Relaxed structures from a DFT study of HCl adsorbed on bare GaN(10-10)

They can include metastable forms and reference structures, such as a clean host or a free molecule. Learned potentials proposed many of the starting structures, and made any amorphous part.

A slab (ClGa48HN48), relaxed in r2SCAN+rVV10 with the first 48 atoms held:
98
Lattice="10.8451 0 0 -4.9375 9.0948 0 0 0 26" pbc="T T F"
N 8.517 0.959 5
N 0.464 2.475 5
N 3.256 3.991 5
N 6.048 5.507 5
N -2.005 7.022 5
N 0.787 8.538 5
Ga 1.319 0.9 5.248
Ga 4.111 2.416 5.248
Ga 6.903 3.932 5.249
Ga -1.15 5.448 5.248
Ga 1.642 6.963 5.248
Ga 4.434 8.479 5.248
Ga 6.825 0.746 5.797
Ga -1.228 2.262 5.797
Ga 1.564 3.777 5.797
Ga 4.356 5.293 5.797
Ga -3.697 6.809 5.797
Ga -0.904 8.325 5.797
N 3.105 0.939 5.881
N 5.897 2.455 5.882
N -2.155 3.97 5.882
N 0.637 5.486 5.881
N 3.429 7.002 5.881
N -4.624 8.518 5.881
N 7.118 0.207 7.729
N -0.935 1.723 7.729
N 1.857 3.238 7.729
N 4.649 4.754 7.729
N -3.404 6.27 7.729
N -0.612 7.786 7.729
Ga -0.011 0.02 7.779
Ga 2.781 1.536 7.779
Ga 5.574 3.052 7.779
Ga -2.48 4.567 7.779
Ga 0.313 6.083 7.779
Ga 3.105 7.599 7.779
N 1.699 0.199 8.649
Ga 8.215 1.515 8.622
N 4.491 1.715 8.649
Ga 0.163 3.03 8.622
N 7.283 3.232 8.65
Ga 2.955 4.546 8.622
N -0.769 4.747 8.649
Ga 5.747 6.062 8.622
N 2.023 6.262 8.649
Ga -2.306 7.577 8.622
N 4.815 7.778 8.649
Ga 0.486 9.093 8.622
Ga 1.395 0.759 10.508
N 8.521 0.965 10.482
Ga 4.189 2.281 10.508
N 0.466 2.472 10.472
Ga 6.981 3.786 10.506
N 3.249 3.991 10.482
Ga -1.075 5.31 10.493
N 6.049 5.501 10.482
Ga 1.722 6.818 10.505
N -2.005 7.023 10.481
Ga 4.505 8.34 10.508
N 0.792 8.534 10.482
Ga 7.121 6.85 11.341
Ga -0.924 8.37 11.341
Ga 6.813 0.781 11.352
N 3.093 0.972 11.395
Ga -1.222 2.288 11.375
N 5.887 2.483 11.403
Ga 1.539 3.787 11.375
N -2.155 3.997 11.396
Ga 4.333 5.323 11.352
N 0.614 5.501 11.396
N 3.411 7.026 11.402
N 6.2 8.546 11.395
N -0.917 1.723 13.24
N 1.846 3.223 13.24
N 7.456 6.236 13.239
N -0.592 7.755 13.238
Ga 10.835 0.004 13.331
N 7.134 0.183 13.251
Ga 2.794 1.526 13.331
Ga 5.592 3.022 13.34
Ga 8.345 4.515 13.264
N 4.66 4.728 13.251
Ga 0.367 6.072 13.264
Ga 3.12 7.567 13.34
Ga -2.389 7.731 13.839
Ga 5.345 0.146 13.875
Ga 8.156 1.654 13.889
Ga 2.87 4.672 13.889
Ga 5.666 6.208 13.875
N 1.7 0.198 14.081
N 4.491 1.717 14.123
N 7.292 3.233 14.132
N -0.764 4.738 14.089
N 2.016 6.257 14.132
N 4.813 7.78 14.123
Ga 0.166 3.023 14.18
H -0.896 4.98 15.072
Cl 0.38 2.63 16.301

A slab (ClGa48HN48), relaxed in r2SCAN+rVV10 with the first 48 atoms held:
98
Lattice="10.8451 0 0 -4.9375 9.0948 0 0 0 26" pbc="T T F"
N 8.517 0.959 5
N 0.464 2.475 5
N 3.256 3.991 5
N 6.048 5.507 5
N -2.005 7.022 5
N 0.787 8.538 5
Ga 1.319 0.9 5.248
Ga 4.111 2.416 5.248
Ga 6.903 3.932 5.249
Ga -1.15 5.448 5.248
Ga 1.642 6.963 5.248
Ga 4.434 8.479 5.248
Ga 6.825 0.746 5.797
Ga -1.228 2.262 5.797
Ga 1.564 3.777 5.797
Ga 4.356 5.293 5.797
Ga -3.697 6.809 5.797
Ga -0.904 8.325 5.797
N 3.105 0.939 5.881
N 5.897 2.455 5.882
N -2.155 3.97 5.882
N 0.637 5.486 5.881
N 3.429 7.002 5.881
N -4.624 8.518 5.881
N 7.118 0.207 7.729
N -0.935 1.723 7.729
N 1.857 3.238 7.729
N 4.649 4.754 7.729
N -3.404 6.27 7.729
N -0.612 7.786 7.729
Ga -0.011 0.02 7.779
Ga 2.781 1.536 7.779
Ga 5.574 3.052 7.779
Ga -2.48 4.567 7.779
Ga 0.313 6.083 7.779
Ga 3.105 7.599 7.779
N 1.699 0.199 8.649
Ga 8.215 1.515 8.622
N 4.491 1.715 8.649
Ga 0.163 3.03 8.622
N 7.283 3.232 8.65
Ga 2.955 4.546 8.622
N -0.769 4.747 8.649
Ga 5.747 6.062 8.622
N 2.023 6.262 8.649
Ga -2.306 7.577 8.622
N 4.815 7.778 8.649
Ga 0.486 9.093 8.622
Ga 1.393 0.762 10.493
N 8.518 0.953 10.481
Ga 4.191 2.27 10.505
N 0.464 2.475 10.481
Ga 6.974 3.793 10.509
N 3.261 3.987 10.482
Ga -1.073 5.306 10.508
N 6.052 5.513 10.483
Ga 1.72 6.827 10.508
N -2.003 7.019 10.472
Ga 4.513 8.332 10.505
N 0.78 8.538 10.482
Ga 9.59 2.302 11.341
Ga 1.545 3.822 11.341
Ga 6.803 0.774 11.352
N 3.083 0.953 11.396
N 5.88 2.478 11.403
N 8.669 3.998 11.395
Ga 4.345 5.328 11.352
N 0.625 5.518 11.395
Ga -3.691 6.835 11.375
N 3.418 7.03 11.403
Ga -0.929 8.334 11.375
N -4.624 8.544 11.396
N 9.926 1.688 13.239
N 1.878 3.206 13.239
N -3.385 6.27 13.24
N -0.622 7.769 13.241
N 7.129 0.179 13.251
Ga 2.837 1.523 13.264
Ga 5.589 3.019 13.34
Ga 8.367 4.55 13.331
N 4.666 4.729 13.251
Ga 0.326 6.073 13.331
Ga 3.124 7.568 13.34
Ga 5.877 9.061 13.264
Ga 0.08 3.183 13.839
Ga 5.339 0.124 13.889
Ga 8.135 1.659 13.875
Ga 2.877 4.692 13.875
Ga 5.687 6.2 13.889
N 1.705 0.189 14.089
N 4.486 1.709 14.132
N 7.283 3.232 14.123
N -0.768 4.744 14.082
N 2.022 6.263 14.123
N 4.823 7.779 14.132
Ga -2.302 7.57 14.181
H 1.573 0.432 15.072
Cl -2.092 7.177 16.303

A slab (ClGa48HN48), relaxed in r2SCAN+rVV10 with the first 48 atoms held:
98
Lattice="10.8451 0 0 -4.9375 9.0948 0 0 0 26" pbc="T T F"
N 8.517 0.959 5
N 0.464 2.475 5
N 3.256 3.991 5
N 6.048 5.507 5
N -2.005 7.022 5
N 0.787 8.538 5
Ga 1.319 0.9 5.248
Ga 4.111 2.416 5.248
Ga 6.903 3.932 5.249
Ga -1.15 5.448 5.248
Ga 1.642 6.963 5.248
Ga 4.434 8.479 5.248
Ga 6.825 0.746 5.797
Ga -1.228 2.262 5.797
Ga 1.564 3.777 5.797
Ga 4.356 5.293 5.797
Ga -3.697 6.809 5.797
Ga -0.904 8.325 5.797
N 3.105 0.939 5.881
N 5.897 2.455 5.882
N -2.155 3.97 5.882
N 0.637 5.486 5.881
N 3.429 7.002 5.881
N -4.624 8.518 5.881
N 7.118 0.207 7.729
N -0.935 1.723 7.729
N 1.857 3.238 7.729
N 4.649 4.754 7.729
N -3.404 6.27 7.729
N -0.612 7.786 7.729
Ga -0.011 0.02 7.779
Ga 2.781 1.536 7.779
Ga 5.574 3.052 7.779
Ga -2.48 4.567 7.779
Ga 0.313 6.083 7.779
Ga 3.105 7.599 7.779
N 1.699 0.199 8.649
Ga 8.215 1.515 8.622
N 4.491 1.715 8.649
Ga 0.163 3.03 8.622
N 7.283 3.232 8.65
Ga 2.955 4.546 8.622
N -0.769 4.747 8.649
Ga 5.747 6.062 8.622
N 2.023 6.262 8.649
Ga -2.306 7.577 8.622
N 4.815 7.778 8.649
Ga 0.486 9.093 8.622
Ga 1.399 0.751 10.506
N 8.511 0.953 10.48
Ga 4.195 2.271 10.508
N 0.465 2.473 10.48
Ga 6.978 3.795 10.507
N 3.264 3.992 10.48
Ga -1.079 5.317 10.495
N 6.059 5.513 10.483
Ga 1.716 6.826 10.506
N -2.005 7.022 10.474
Ga 4.51 8.33 10.508
N 0.776 8.532 10.483
Ga 9.597 2.285 11.333
Ga 1.556 3.807 11.333
Ga 6.797 0.771 11.351
N 3.093 0.969 11.385
N 5.891 2.483 11.402
N -2.155 3.999 11.409
Ga 4.351 5.33 11.351
N 0.612 5.501 11.409
Ga -3.697 6.855 11.382
N 3.408 7.023 11.402
Ga -0.943 8.351 11.382
N 6.202 8.544 11.385
N 7.126 0.175 13.248
N 9.912 1.684 13.231
N 1.888 3.215 13.232
N 4.672 4.73 13.248
N -3.377 6.271 13.243
N -0.628 7.764 13.244
Ga 2.804 1.469 13.318
Ga 5.587 3.016 13.339
Ga 8.315 4.551 13.281
Ga 0.354 6.116 13.281
Ga 3.127 7.568 13.339
Ga -4.905 9.06 13.317
Ga 5.331 0.124 13.888
Ga 8.126 1.648 13.872
Ga 0.143 3.065 13.856
Ga 2.891 4.694 13.872
Ga 5.692 6.207 13.888
N 1.688 0.22 14.112
N 4.492 1.712 14.119
N 7.292 3.233 14.133
N -0.746 4.703 14.107
N 2.016 6.257 14.133
N 4.817 7.776 14.118
Ga -2.365 7.684 14.198
H -0.905 4.997 15.075
Cl -1.927 6.869 16.209
